Relaxed surfaces of Br19Cs18 (P2/m)

Miller indices refer to the conventional cell with roughly a = 6.0 Å, b = 12.9 Å, c = 40.2 Å, beta = 91.5°. A slab's termination, or an adsorbate's site, needn't be the most stable one. Unless it was free, the lattice is the bulk crystal's, which may come from another functional.

A (112) slab (76 Br and 72 Cs atoms), relaxed in r2SCAN+rVV10 with the first 74 atoms held:
148
Lattice="14.1783 0 0 5.5461 41.7646 0 0 0 26.2783" pbc="T T F"
Br 6.159 1.242 11.147
Br 11.308 4.344 11.128
Cs 4.217 4.371 11.141
Br 2.275 7.543 11.147
Cs 9.364 7.528 11.142
Br 7.419 10.683 11.145
Cs 14.506 10.685 11.144
Cs 5.472 13.833 11.144
Br 12.561 13.834 11.144
Br 3.527 16.983 11.144
Cs 10.616 16.983 11.145
Br 8.671 20.133 11.145
Cs 15.76 20.132 11.145
Cs 6.726 23.282 11.145
Br 13.816 23.282 11.145
Br 4.779 26.432 11.145
Cs 11.871 26.43 11.145
Br 9.924 29.572 11.142
Cs 17.013 29.588 11.147
Cs 7.981 32.745 11.148
Br 6.039 35.874 11.143
Cs 13.078 35.908 11.137
Cs 13.298 1.208 11.153
Br 15.069 32.771 11.161
Br 10.094 0.854 12.817
Cs 2.96 0.729 12.882
Br 1.028 3.863 12.875
Cs 8.078 3.888 12.863
Br 6.161 7.027 12.873
Cs 13.25 7.012 12.868
Cs 4.218 10.171 12.873
Br 11.307 10.163 12.87
Br 2.272 13.318 12.872
Cs 9.362 13.316 12.872
Br 7.417 16.466 12.872
Cs 14.506 16.467 12.873
Cs 5.472 19.616 12.873
Br 12.561 19.616 12.873
Br 3.527 22.764 12.872
Cs 10.617 22.766 12.873
Br 8.673 25.915 12.874
Cs 15.76 25.914 12.873
Cs 6.726 29.063 12.873
Br 13.815 29.066 12.875
Br 4.792 32.217 12.879
Cs 11.841 32.202 12.856
Br 9.925 35.358 12.868
Cs 17.058 35.379 12.904
Br 15.019 39.801 13.374
Br 14.395 37.529 14.099
Cs 6.81 0.187 14.569
Br 13.944 0.208 14.605
Br 4.898 3.349 14.594
Cs 12.027 3.364 14.617
Cs 2.963 6.503 14.6
Br 10.053 6.5 14.599
Cs 8.108 9.652 14.6
Br 15.195 9.651 14.599
Br 6.163 12.802 14.601
Cs 13.252 12.8 14.6
Br 11.307 15.95 14.6
Cs 4.218 15.95 14.601
Cs 9.362 19.099 14.601
Br 16.451 19.1 14.601
Br 7.417 22.248 14.601
Cs 14.506 22.25 14.601
Cs 5.472 25.395 14.6
Br 12.561 25.403 14.603
Br 17.707 28.539 14.6
Cs 10.618 28.554 14.605
Br 8.661 31.703 14.598
Cs 15.79 31.678 14.61
Cs 6.73 34.837 14.592
Br 13.774 34.712 14.656
Br 16.947 41.328 8.468
Br 16.562 38.908 9.022
Cs 8.931 2.149 9.355
Cs 14.306 5.249 9.395
Br 7.218 5.313 9.363
Cs 5.274 8.39 9.42
Br 12.385 8.393 9.397
Br 3.36 11.535 9.395
Cs 10.436 11.514 9.431
Br 8.511 14.67 9.401
Cs 15.584 14.661 9.434
Cs 6.553 17.807 9.437
Br 13.659 17.813 9.402
Cs 11.701 20.948 9.439
Br 4.624 20.966 9.402
Br 9.779 24.096 9.408
Cs 16.843 24.104 9.438
Cs 7.825 27.214 9.445
Br 14.913 27.277 9.405
Br 5.928 30.344 9.421
Cs 12.965 30.401 9.443
Br 11.014 33.594 9.409
Br 1.957 2.174 9.457
Cs 18.236 33.399 9.494
Br 16.16 36.353 9.481
Cs 9.041 36.586 9.744
Cs 10.614 34.438 16.195
Br 17.76 34.395 16.186
Br 8.725 3.021 16.319
Cs 1.638 3.072 16.339
Cs 6.728 6.139 16.347
Br 13.831 6.139 16.379
Br 4.802 9.275 16.367
Cs 11.877 9.286 16.35
Cs 2.844 12.425 16.355
Br 9.945 12.418 16.37
Cs 7.989 15.57 16.357
Br 15.091 15.564 16.369
Br 6.058 18.71 16.369
Cs 13.135 18.716 16.358
Cs 4.103 21.861 16.358
Br 11.206 21.856 16.368
Cs 9.256 25.006 16.361
Br 16.354 25.004 16.369
Br 7.347 28.146 16.366
Cs 14.412 28.155 16.359
Cs 5.449 31.335 16.416
Br 12.539 31.365 16.416
Br 9.101 41.692 16.357
Cs 16.141 41.728 16.361
Br 13.168 40.942 17.832
Cs 6.108 41.015 17.768
Cs 5.731 2.128 18.025
Cs 10.81 5.299 18.025
Cs 1.791 8.42 18.035
Cs 6.933 11.546 18.034
Cs 12.08 14.69 18.037
Cs 3.048 17.832 18.04
Cs 8.198 20.975 18.042
Cs 13.35 24.116 18.047
Cs 4.347 27.249 18.044
Br 7.807 33.549 17.986
Cs 15.009 33.516 18.029
Br 12.794 2.174 18.096
Br 3.726 5.337 18.086
Br 8.863 8.44 18.073
Br 14.006 11.588 18.071
Br 4.975 14.728 18.071
Br 10.122 17.874 18.07
Br 15.27 21.017 18.071
Br 6.246 24.153 18.071
Br 11.417 27.294 18.067
Cs 9.524 30.394 18.077
Br 16.604 30.402 18.092

A (12-1) slab (114 Br and 108 Cs atoms), relaxed in r2SCAN+rVV10 with the first 78 atoms held:
222
Lattice="17.5422 0 0 -3.2005 40.1636 0 0 0 29.3986" pbc="T T F"
Cs 13.563 34.659 12.441
Cs 3.219 16.48 12.547
Cs 8.39 25.563 12.495
Cs 15.588 7.384 12.601
Br 4.79 31.64 12.703
Br 6.885 4.499 12.776
Br 11.988 13.473 12.805
Br -0.381 22.556 12.754
Cs 1.152 37.734 12.878
Cs 8.39 19.55 13.013
Cs 13.561 28.627 12.962
Cs 3.22 10.461 13.067
Br 4.79 25.625 13.221
Br 9.97 34.712 13.176
Br 11.997 7.457 13.333
Br -0.381 16.544 13.273
Cs 1.192 31.707 13.43
Cs 3.185 4.428 13.55
Cs 8.39 13.537 13.532
Cs 13.561 22.618 13.48
Br -2.409 37.769 13.633
Br 4.79 19.612 13.74
Br 9.96 28.694 13.686
Br -0.383 10.539 13.789
Cs 1.191 25.688 13.947
Cs 6.386 34.755 13.919
Cs 13.561 16.605 13.999
Br 5.881 2.061 14.073
Cs 8.414 7.541 14.071
Br 9.962 22.681 14.206
Br -2.411 31.754 14.154
Br 17.157 4.524 14.31
Br 4.79 13.595 14.259
Cs 6.362 28.756 14.414
Cs 11.539 37.825 14.358
Cs 13.561 10.594 14.518
Cs 1.191 19.675 14.466
Br 2.761 34.876 14.62
Br 9.962 16.67 14.725
Br 15.134 25.749 14.674
Br 4.792 7.543 14.778
Cs 6.362 22.743 14.933
Cs 11.534 31.824 14.881
Cs 13.556 4.593 15.041
Cs 1.191 13.663 14.985
Br 2.763 28.824 15.14
Br 7.938 37.894 15.089
Br 9.963 10.665 15.245
Br 15.133 19.737 15.192
Br 4.872 0.193 15.326
Cs -0.861 34.877 15.327
Cs 11.534 25.813 15.4
Cs 1.167 7.663 15.48
Cs 6.362 16.73 15.451
Br 7.936 31.879 15.609
Br 15.135 13.724 15.712
Br 2.763 22.807 15.659
Br 9.962 4.65 15.766
Cs 4.368 37.991 15.849
Cs 11.534 19.8 15.918
Cs -0.837 28.881 15.867
Cs 6.361 10.711 15.969
Br 7.934 25.874 16.126
Br 13.098 34.961 16.066
Br 15.125 7.706 16.222
Br 2.763 16.794 16.177
Cs 4.333 31.958 16.331
Cs 11.534 13.791 16.436
Cs -0.837 22.869 16.385
Cs 6.401 4.684 16.521
Br 7.934 19.862 16.644
Br 13.107 28.945 16.594
Br 0.668 37.919 16.623
Br 2.763 10.778 16.696
Cs 9.507 35.034 16.798
Cs -0.837 16.855 16.904
Cs 4.334 25.939 16.852
Cs 11.533 7.76 16.958
Br 10.577 4.251 8.138
Cs 2.041 7.138 8.303
Cs 7.327 16.131 8.28
Br 3.741 22.223 8.443
Br 8.921 31.289 8.413
Br 16.135 13.157 8.51
Cs 7.37 10.133 8.795
Cs 12.516 19.286 8.755
Cs 0.124 28.332 8.753
Br 14.072 34.287 8.824
Br 3.955 16.146 8.887
Br 8.96 25.283 8.933
Cs 4.822 37.636 8.864
Br 16.227 7.03 8.978
Cs 5.58 31.363 9.093
Br 3.91 9.992 9.248
Cs 12.801 13.186 9.201
Br 9.065 18.984 9.226
Cs 0.392 22.266 9.152
Cs 7.121 4.071 9.277
Cs 5.544 25.09 9.438
Br 14.301 28.299 9.35
Cs 10.656 34.171 9.398
Br 1.488 37.415 9.37
Br 9.979 2.022 9.507
Br 9.02 13.187 9.542
Cs 0.385 16.006 9.493
Cs 12.697 6.889 9.601
Br 14.286 22.102 9.706
Cs 10.583 28.365 9.688
Br 1.9 31.198 9.683
Br 3.609 4.429 9.781
Cs -2.099 37.188 9.932
Cs 5.206 19.473 9.976
Cs -0.032 10.359 10.073
Br 6.63 34.732 10.076
Br 14.008 16.432 10.2
Br 1.61 25.489 10.224
Br 8.793 7.297 10.266
Cs 10.404 22.57 10.435
Cs -2.014 31.584 10.382
Cs 5.084 13.283 10.646
Cs -0.201 4.159 10.782
Br 13.886 10.218 10.806
Br 1.571 19.301 10.795
Br 6.713 28.424 10.789
Br 11.81 37.473 10.792
Br 9.158 0.116 10.944
Cs 3.006 34.456 10.944
Cs 15.435 25.393 11.024
Cs 5.216 7.331 11.323
Cs 10.477 16.352 11.266
Br 1.682 13.299 11.44
Br 6.885 22.366 11.411
Br 12.045 31.482 11.402
Br 13.918 4.241 11.519
Cs 3.278 28.473 11.632
Cs 8.366 37.546 11.577
Cs 15.65 19.405 11.719
Br 1.647 7.367 11.844
Cs 10.47 10.318 11.781
Br 6.885 16.348 11.781
Br 12.016 25.471 11.906
Cs 8.486 31.518 11.935
Br -0.389 34.545 11.868
Cs 3.278 22.53 12.025
Cs 15.641 13.447 12.133
Cs 10.439 4.319 12.23
Br 6.847 10.467 12.266
Br 11.994 19.511 12.255
Br -0.337 28.58 12.298
Br 4.707 37.572 12.345
Br 2.846 4.846 17.053
Br 7.89 13.838 17.1
Br 13.101 22.907 17.144
Br 0.706 31.952 17.132
Cs -2.886 38.099 17.169
Cs 9.454 28.971 17.266
Cs 4.275 19.889 17.374
Br 7.942 7.873 17.531
Cs 16.609 10.901 17.464
Br 13.079 16.947 17.493
Br 0.668 26.07 17.618
Cs 14.625 32.1 17.617
Br 5.906 35.051 17.554
Cs 9.445 23.014 17.68
Cs 16.729 4.872 17.821
Cs 4.275 13.945 17.767
Br 11.177 38.177 17.879
Br 13.05 10.936 17.997
Br 0.668 20.052 17.988
Br 5.871 29.119 17.958
Cs 14.618 26.067 18.133
Cs 2.337 35.088 18.076
Cs 9.66 17.025 18.375
Br 1.595 2.139 18.455
Cs 4.547 7.962 18.455
Br 13.285 4.945 18.607
Br 0.84 13.994 18.61
Br 5.982 23.117 18.603
Br 11.209 32.2 18.593
Cs 7.754 38.26 18.617
Cs 2.469 29.135 18.753
Cs 9.567 10.835 19.016
Cs 14.691 19.848 18.964
Br -1.24 35.122 19.133
Br 5.943 16.93 19.174
Br 11.087 25.986 19.198
Br 0.923 7.687 19.322
Cs 7.585 32.059 19.326
Cs 2.347 22.945 19.423
Cs 9.652 5.23 19.467
Br 3.943 37.989 19.617
Br 5.652 11.22 19.715
Cs 14.512 14.053 19.71
Br 10.809 20.316 19.692
Cs 12.398 35.53 19.797
Br 0.774 0.232 19.892
Cs 7.168 26.412 19.905
Br -1.468 29.231 19.857
Br 6.065 5.003 20.028
Cs 14.439 8.247 20
Br 10.795 14.12 20.048
Cs 2.009 17.329 19.96
Cs 0.432 38.347 20.122
Cs 7.161 20.153 20.246
Br -1.512 23.434 20.172
Cs 12.294 29.233 20.197
Br 3.643 32.426 20.151
Cs 1.973 11.055 20.306
Br 8.868 35.388 20.421
Cs 2.731 4.783 20.534
Br 16.135 17.136 20.466
Br 3.598 26.272 20.512
Br 11.023 8.131 20.574
Cs 7.429 14.086 20.645
Cs 12.58 23.132 20.643
Cs 0.183 32.285 20.603
Br 8.961 29.261 20.889
Br 16.174 11.129 20.985
Br 3.812 20.195 20.955
Cs 0.226 26.288 21.119
Cs 5.512 35.281 21.096
Br -3.024 38.167 21.261

A (110) slab (76 Br and 72 Cs atoms), relaxed in r2SCAN+rVV10 with the first 55 atoms held:
148
Lattice="14.1783 0 0 0.5288 40.0312 0 0 0 27.0245" pbc="T T F"
Br 7.416 36.458 11.492
Cs 14.549 36.487 11.521
Br 2.275 9.301 11.625
Cs 9.364 9.284 11.625
Br 2.272 15.325 11.796
Cs 9.362 15.323 11.796
Br 2.273 21.357 11.968
Cs 9.362 21.356 11.968
Br 2.271 27.39 12.139
Cs 9.362 27.389 12.14
Br 11.887 38.874 12.118
Br 2.283 33.427 12.316
Cs 9.333 33.407 12.298
Cs 4.217 6.235 12.441
Br 11.308 6.206 12.435
Cs 4.218 12.286 12.611
Br 11.307 12.277 12.611
Cs 4.218 18.315 12.783
Br 11.307 18.314 12.783
Cs 4.218 24.348 12.955
Br 11.307 24.347 12.955
Cs 4.218 30.379 13.127
Br 11.307 30.382 13.128
Br 6.159 3.214 13.257
Cs 13.298 3.183 13.271
Cs 4.221 36.4 13.292
Br 6.161 9.249 13.426
Cs 13.25 9.233 13.425
Br 11.265 36.297 13.386
Br 6.163 15.274 13.599
Cs 13.252 15.272 13.598
Br 6.163 21.306 13.771
Cs 13.252 21.305 13.771
Br 6.165 27.339 13.944
Cs 13.251 27.337 13.942
Br 6.153 33.376 14.11
Cs 13.281 33.355 14.128
Br 1.028 6.193 14.247
Cs 8.078 6.214 14.229
Br 1.016 12.23 14.413
Cs 8.108 12.232 14.414
Br 1.018 18.263 14.586
Cs 8.108 18.264 14.586
Br 1.018 24.295 14.758
Cs 8.108 24.297 14.758
Br 1.02 30.32 14.931
Cs 8.11 30.336 14.931
Br 10.094 3.272 14.971
Cs 2.96 3.168 15.065
Br 1.022 36.355 15.1
Cs 8.061 36.386 15.086
Cs 2.963 9.19 15.23
Br 10.053 9.186 15.229
Cs 2.963 15.221 15.401
Br 10.053 15.222 15.401
Br 8.789 15.431 8.208
Cs 1.728 15.41 8.288
Br 8.758 21.464 8.385
Cs 1.696 21.451 8.458
Cs 1.69 27.476 8.626
Br 8.759 27.484 8.559
Br 8.823 33.52 8.698
Br 3.619 6.35 8.843
Cs 1.692 33.499 8.766
Cs 10.677 6.418 8.907
Br 3.484 12.554 8.977
Cs 10.563 12.614 8.998
Br 3.32 18.437 9.066
Cs 10.334 18.442 9.053
Cs 10.32 24.448 9.225
Br 3.305 24.451 9.24
Br 3.304 30.458 9.413
Cs 10.324 30.46 9.393
Br 12.3 3.467 9.541
Cs 5.172 9.401 9.64
Br 12.337 9.417 9.631
Br 3.325 36.315 9.743
Cs 5.057 3.406 9.785
Cs 10.336 36.401 9.756
Cs 5.705 15.352 9.856
Br 12.747 15.377 9.857
Cs 5.695 21.399 10.001
Br 12.737 21.413 10.007
Cs 5.693 27.443 10.168
Br 12.736 27.458 10.186
Cs 5.7 33.523 10.298
Br 12.728 33.536 10.409
Cs 0.532 6.284 10.502
Br 7.541 6.256 10.459
Br 11.875 0.891 10.82
Cs 0.396 12.16 10.796
Br 7.479 12.192 10.757
Cs 0.291 18.35 11.121
Br 7.386 18.364 11.077
Br 7.365 24.398 11.251
Cs 14.448 24.39 11.29
Br 7.372 30.426 11.422
Cs 14.46 30.438 11.455
Br 2.177 3.25 11.593
Cs 9.273 3.225 11.637
Cs 3.024 21.248 15.439
Br 10.107 21.252 15.481
Cs 3.026 27.288 15.609
Br 10.105 27.284 15.649
Cs 3.03 33.294 15.762
Br 10.095 33.309 15.834
Br 4.955 6.179 15.939
Cs 12.078 6.214 15.904
Cs 11.931 12.344 16.241
Br 4.857 12.32 16.268
Br 9.209 0.329 16.442
Br 4.729 18.222 16.579
Cs 11.77 18.198 16.577
Br 4.731 24.246 16.726
Cs 11.777 24.22 16.726
Cs 6.864 3.287 16.851
Br 13.964 3.361 16.9
Cs 11.787 30.189 16.887
Br 4.756 30.256 16.909
Br 5.023 36.014 16.927
Cs 12.031 35.997 16.947
Cs 6.629 9.169 17.181
Br 13.755 9.219 17.158
Cs 7.152 15.09 17.404
Br 14.158 15.124 17.391
Cs 7.149 21.178 17.508
Br 14.166 21.207 17.496
Cs 7.145 27.208 17.676
Br 14.187 27.283 17.678
Cs 7.122 33.158 17.838
Br 9.381 38.281 17.84
Br 9.141 5.96 18.023
Cs 1.783 11.889 18.043
Br 14.457 33.548 18.035
Cs 2.211 5.833 18.135
Br 8.852 11.944 18.056
Cs 1.577 18.148 18.108
Br 8.694 18.132 18.174
Cs 10.926 2.826 18.303
Cs 1.592 24.21 18.265
Br 8.715 24.183 18.336
Cs 2.09 36.803 18.334
Br 3.866 2.688 18.381
Br 8.752 30.191 18.515
Cs 1.613 30.32 18.457
Cs 10.616 9.056 18.739
Br 3.537 9.041 18.814
Br 9.124 35.963 19.089

A (12-1) slab (114 Br and 108 Cs atoms), relaxed in r2SCAN+rVV10 with the first 80 atoms held:
222
Lattice="17.5422 0 0 -3.2005 40.1636 0 0 0 29.5526" pbc="T T F"
Cs 10.456 4.308 12.474
Br -0.38 28.569 12.547
Br 6.818 10.403 12.649
Br 11.989 19.486 12.597
Br 4.723 37.544 12.576
Cs 8.39 25.563 12.805
Cs 13.563 34.659 12.75
Cs 15.588 7.384 12.911
Cs 3.219 16.48 12.857
Br 4.79 31.64 13.012
Br 6.885 4.499 13.085
Br 11.988 13.473 13.114
Br -0.381 22.556 13.064
Cs 1.152 37.734 13.187
Cs 8.39 19.55 13.323
Cs 13.561 28.627 13.272
Cs 3.22 10.461 13.377
Br 4.79 25.625 13.531
Br 9.97 34.712 13.486
Br 11.997 7.457 13.643
Br -0.381 16.544 13.583
Cs 1.192 31.707 13.74
Cs 8.39 13.537 13.842
Cs 13.561 22.618 13.79
Cs 3.185 4.428 13.859
Br -2.409 37.769 13.943
Br 4.79 19.612 14.05
Br 9.96 28.694 13.996
Br -0.383 10.539 14.099
Cs 6.386 34.755 14.229
Cs 13.561 16.605 14.309
Cs 1.191 25.688 14.257
Br 5.881 2.061 14.383
Cs 8.414 7.541 14.381
Br 9.962 22.681 14.516
Br -2.411 31.754 14.464
Br 17.157 4.524 14.62
Br 4.79 13.595 14.568
Cs 6.362 28.756 14.724
Cs 11.539 37.825 14.667
Cs 13.561 10.594 14.828
Cs 1.191 19.675 14.776
Br 2.761 34.876 14.93
Br 9.962 16.67 15.035
Br 15.134 25.749 14.984
Br 4.792 7.543 15.088
Cs 6.362 22.743 15.243
Cs 11.534 31.824 15.191
Cs 1.191 13.663 15.294
Cs 13.556 4.593 15.351
Br 2.763 28.824 15.45
Br 7.938 37.894 15.398
Br 15.133 19.737 15.502
Br 4.872 0.193 15.635
Br 9.963 10.665 15.554
Cs -0.861 34.877 15.637
Cs 11.534 25.813 15.709
Cs 1.167 7.663 15.79
Cs 6.362 16.73 15.761
Br 7.936 31.879 15.919
Br 15.135 13.724 16.022
Br 2.763 22.807 15.969
Br 9.962 4.65 16.076
Cs 11.534 19.8 16.228
Cs -0.837 28.881 16.177
Cs 4.368 37.991 16.159
Cs 6.361 10.711 16.279
Br 7.934 25.874 16.435
Br 13.098 34.961 16.375
Br 15.125 7.706 16.532
Br 2.763 16.794 16.487
Cs 4.333 31.958 16.641
Cs 11.534 13.791 16.746
Cs -0.837 22.869 16.695
Cs 6.401 4.684 16.831
Br 13.107 28.945 16.904
Br 0.668 37.919 16.933
Br 2.763 10.778 17.006
Br 7.934 19.862 16.954
Cs 9.507 35.034 17.107
Br 3.766 28.206 8.219
Br 10.581 4.309 8.299
Br -1.397 19.1 8.284
Cs 0.046 34.2 8.486
Cs 2.038 7.159 8.608
Cs 7.367 16.173 8.622
Cs 12.51 25.267 8.588
Br 3.804 22.249 8.728
Br 8.925 31.361 8.706
Br 16.143 13.146 8.808
Cs 0.415 28.214 8.914
Cs 12.802 19.219 8.973
Br 14.225 34.328 9.105
Cs 4.879 37.596 9.138
Cs 7.362 10.14 9.156
Br 4.007 16.159 9.211
Br 9.146 25.266 9.193
Cs 5.501 31.039 9.21
Br 16.226 7.037 9.272
Cs 0.383 21.966 9.254
Cs 12.815 13.177 9.488
Cs 5.447 25.291 9.498
Br 14.284 28.144 9.514
Br 1.443 37.211 9.501
Br 10.015 2.108 9.632
Cs 7.117 4.118 9.59
Br 3.914 9.979 9.571
Cs 0.296 16.231 9.572
Br 9.134 19.02 9.55
Cs 10.639 34.202 9.709
Cs 12.712 6.926 9.917
Br 8.991 13.175 9.902
Br 1.616 31.486 10.005
Br 3.598 4.405 10.051
Br 13.99 22.432 10.057
Cs 10.367 28.554 10.21
Cs 5.215 19.498 10.252
Br 6.701 34.73 10.33
Cs -0.023 10.398 10.383
Cs -2.28 37.44 10.402
Br 8.805 7.276 10.565
Br 1.544 25.356 10.622
Br 13.927 16.303 10.68
Cs -2.097 31.356 10.827
Cs 5.068 13.295 10.947
Cs 10.275 22.322 10.851
Br 9.219 0.175 11.075
Cs -0.183 4.212 11.096
Br 13.883 10.201 11.123
Br 11.8 37.457 11.054
Br 6.886 28.44 11.228
Br 1.732 19.326 11.271
Cs 3.238 34.433 11.44
Cs -1.893 25.391 11.477
Cs 5.204 7.315 11.639
Cs 10.485 16.359 11.556
Br 6.865 22.417 11.746
Br 12.02 31.507 11.691
Br 13.924 4.231 11.799
Br 1.688 13.318 11.753
Cs 15.706 19.392 11.836
Cs 3.312 28.426 11.772
Cs 8.336 37.579 11.936
Br -0.393 34.581 12.032
Br 1.645 7.355 12.148
Cs 10.471 10.333 12.095
Br 6.895 16.361 12.139
Br 12.031 25.518 12.134
Cs 3.248 22.564 12.247
Cs 8.378 31.631 12.234
Cs 15.668 13.497 12.391
Cs 4.273 25.917 17.111
Cs -0.917 16.768 17.22
Br 2.836 4.791 17.323
Cs 11.581 7.759 17.319
Br 0.686 32.007 17.369
Br 7.861 13.907 17.46
Cs 4.263 19.929 17.515
Br 13.031 22.992 17.464
Cs 9.455 29.052 17.467
Cs -2.865 38.269 17.461
Br 5.924 35.061 17.704
Br 7.947 7.88 17.85
Cs 16.597 10.874 17.754
Br 0.691 26.043 17.802
Br 13.06 16.951 17.851
Cs 14.63 32.171 17.942
Cs 9.452 23.027 17.969
Cs 16.754 4.79 18.125
Cs 4.265 13.9 18.052
Br 11.193 38.179 18.166
Br 13.049 10.953 18.33
Br 6.012 29.108 18.407
Br 0.836 20.052 18.472
Cs 14.83 26.096 18.584
Cs 2.521 35.137 18.551
Cs 9.679 16.979 18.653
Cs 4.533 7.898 18.768
Br 1.243 1.716 18.906
Br 13.309 4.953 18.916
Br 0.834 13.939 18.934
Br 5.911 22.91 19.035
Br 11.107 32.01 18.973
Cs 14.751 19.869 19.244
Cs 2.377 28.985 19.197
Cs 7.585 37.999 19.17
Cs 9.564 10.808 19.339
Br -1.255 35.236 19.396
Br 0.927 7.598 19.648
Br 5.756 17.07 19.697
Cs 1.986 23.351 19.744
Br 10.919 26.152 19.68
Cs 7.211 32.465 19.716
Br 3.948 38.211 19.691
Cs 9.653 5.2 19.779
Br 5.64 11.232 20.032
Cs 14.471 14.011 20.045
Br 10.822 20.351 20.016
Cs 7.121 26.184 20.031
Br -1.527 29.428 19.959
Cs 1.927 17.077 20.115
Cs 12.469 35.604 20.128
Br 6.045 4.988 20.333
Cs 14.465 8.213 20.327
Br -1.583 23.219 20.349
Br 3.624 32.221 20.297
Br 10.75 14.132 20.394
Cs 12.567 29.234 20.408
Cs 0.571 38.402 20.443
Cs 7.381 20.094 20.457
Cs 1.972 10.936 20.613
Br -2.568 40.028 20.605
Cs 2.711 4.507 20.729
Br 3.794 26.173 20.739
Br 9.071 35.249 20.694
Br 16.14 17.115 20.797
Br 11.037 8.12 20.895
Cs 0.239 32.362 20.859
Cs 7.386 14.082 20.981
Cs 12.597 23.211 20.954
Br 16.181 11.128 21.286
Br -2.919 38.015 22.152
